Relaxed surfaces of CuZnGe2Li4 (P-4m2)

Miller indices refer to the conventional cell with roughly a = 4.2 Å, c = 6.0 Å. A slab's termination, or an adsorbate's site, needn't be the most stable one. Unless it was free, the lattice is the bulk crystal's, which may come from another functional.

A (101) slab (3 Cu, 6 Ge, 12 Li and 3 Zn atoms), relaxed in r2SCAN+rVV10 with the first 8 atoms held:
24
Lattice="4.216 0 0 0 7.3434 0 0 0 23.6683" pbc="T T F"
Li 0 4.893 10.522
Li 2.108 1.322 10.593
Cu 0 2.502 11.42
Zn 2.108 6.174 11.42
Ge 0 0.105 12.314
Ge 2.108 3.69 12.253
Li 2.108 1.292 13.146
Li 0 4.964 13.146
Li 2.108 3.774 6.947
Li 0 7.303 6.925
Zn 2.108 1.256 8.014
Cu 0 4.946 8.107
Ge 0 2.535 8.419
Ge 2.108 6.126 8.365
Li 0 0.036 9.581
Li 2.108 3.727 9.572
Li 0 2.509 14.079
Li 2.108 6.195 14.175
Cu 0 0.076 15.039
Zn 2.108 3.737 15.148
Ge 2.108 1.241 15.709
Ge 0 5.022 15.772
Li 0 2.491 16.822
Li 2.108 6.229 16.893

A (101) slab (3 Cu, 6 Ge, 12 Li and 3 Zn atoms), relaxed in r2SCAN+rVV10 with the first 10 atoms held:
24
Lattice="4.216 0 0 0 7.3434 0 0 0 24.4249" pbc="T T F"
Li 2.108 1.322 10.522
Li 0 4.893 10.451
Cu 0 2.502 11.349
Zn 2.108 6.174 11.349
Ge 0 0.105 12.243
Ge 2.108 3.69 12.182
Li 2.108 1.292 13.075
Li 0 4.964 13.075
Li 0 2.472 13.903
Li 2.108 6.245 13.974
Li 2.108 3.819 6.96
Zn 2.108 1.213 7.97
Cu 0 4.988 8.131
Ge 0 2.578 8.416
Ge 2.108 6.113 8.555
Li 0 0.068 9.415
Li 2.108 3.714 9.579
Cu 0 0.101 14.68
Zn 2.108 3.722 14.862
Ge 0 5.089 15.619
Ge 2.108 1.133 15.74
Li 0 2.713 16.605
Li 2.108 5.476 16.928
Li 0 0.01 17.112

A (100) slab (3 Cu, 6 Ge, 12 Li and 3 Zn atoms), relaxed in r2SCAN+rVV10 with the first 8 atoms held:
24
Lattice="4.216 0 0 0 6.0126 0 0 0 24.68" pbc="T T F"
Cu 0 0 11.286
Ge 2.108 1.45 11.286
Li 0 3.006 11.286
Li 2.108 4.571 11.286
Li 2.108 0 13.394
Li 0 1.441 13.394
Zn 2.108 3.006 13.394
Ge 0 4.562 13.394
Li 0 2.781 6.78
Li 2.108 4.669 6.945
Ge 2.108 1.359 7.028
Cu 0 0.193 7.324
Zn 2.108 2.972 9.064
Ge 0 4.509 9.053
Li 2.108 6.004 9.195
Li 0 1.529 9.292
Cu 0 5.995 15.429
Li 0 2.992 15.486
Ge 2.108 1.355 15.631
Li 2.108 4.698 15.58
Zn 2.108 3.093 17.47
Li 0 1.328 17.579
Ge 0 4.495 17.582
Li 2.108 5.481 18.693

A (112) slab (5 Cu, 10 Ge, 20 Li and 5 Zn atoms), relaxed in r2SCAN+rVV10:
40
Lattice="5.9623 0 0 0 8.4676 0 0 0 22.6943" pbc="T T F"
Li 0.909 6.346 5.66
Li 0.111 2.147 6.866
Li 4.475 8.264 6.999
Ge 1.507 8.429 7.043
Li 4.527 4.474 7.093
Zn 2.782 2.157 7.249
Ge 1.46 4.329 7.152
Cu 2.773 6.371 7.452
Ge 4.508 6.355 9.13
Li 2.94 0.021 9.206
Zn 0.002 0.074 9.19
Ge 4.475 2.197 9.189
Li 2.955 4.298 9.227
Li 1.229 6.333 9.195
Li 1.399 2.218 9.344
Cu 5.905 4.233 9.273
Cu 2.933 2.17 11.347
Li 5.893 2.17 11.347
Ge 1.455 4.248 11.322
Li 4.42 4.256 11.341
Zn 2.907 6.404 11.347
Li 5.891 6.404 11.347
Ge 1.455 0.093 11.373
Li 4.42 0.085 11.354
Cu 5.905 0.107 13.421
Li 1.399 2.122 13.35
Li 2.955 0.043 13.467
Ge 4.475 2.144 13.506
Zn 0.002 4.267 13.504
Li 2.94 4.32 13.488
Li 1.229 6.475 13.499
Ge 4.508 6.453 13.564
Cu 2.773 6.437 15.243
Zn 2.782 2.183 15.445
Ge 1.46 0.011 15.542
Li 4.527 8.334 15.601
Ge 1.507 4.379 15.651
Li 4.475 4.544 15.696
Li 0.111 2.193 15.829
Li 0.909 6.462 17.034

A (201) slab (6 Cu, 12 Ge, 24 Li and 6 Zn atoms), relaxed in r2SCAN+rVV10 with the first 18 atoms held:
48
Lattice="4.216 0 0 0 12.7428 0 0 0 26.0757" pbc="T T F"
Zn 2.108 0.745 11.049
Li 0 7.116 11.049
Ge 0 2.213 11.563
Li 2.108 8.593 11.566
Li 2.108 3.582 12.043
Cu 0 9.953 12.043
Li 0 4.942 12.52
Ge 2.108 11.322 12.523
Li 0 0.047 13.038
Zn 2.108 6.419 13.038
Li 2.108 1.524 13.556
Ge 0 7.887 13.553
Cu 0 2.884 14.033
Li 2.108 9.256 14.033
Ge 2.108 4.253 14.512
Li 0 10.616 14.509
Li 0 5.721 15.027
Zn 2.108 12.093 15.027
Li 2.108 4.839 6.822
Zn 2.108 2.158 7.306
Li 2.108 10.019 7.513
Ge 0 3.597 7.641
Cu 0 11.442 8.394
Ge 2.108 12.644 8.424
Li 0 6.191 8.481
Li 0 1.365 8.92
Zn 2.108 7.794 9.134
Ge 0 9.174 9.257
Li 2.108 3.049 9.582
Li 2.108 10.634 10.03
Cu 0 4.256 10.104
Ge 2.108 5.617 10.382
Li 0 12.093 10.687
Ge 0 0.797 15.584
Li 2.108 7.206 15.845
Cu 0 8.568 15.928
Li 2.108 2.197 15.984
Li 0 3.688 16.402
Ge 2.108 9.874 16.626
Li 0 11.304 16.919
Zn 2.108 4.931 17.176
Ge 0 6.476 17.517
Li 2.108 0.103 17.694
Cu 0 1.751 17.829
Li 0 9.026 18.306
Ge 2.108 2.703 18.475
Li 2.108 6.912 18.909
Li 0 4.211 19.095
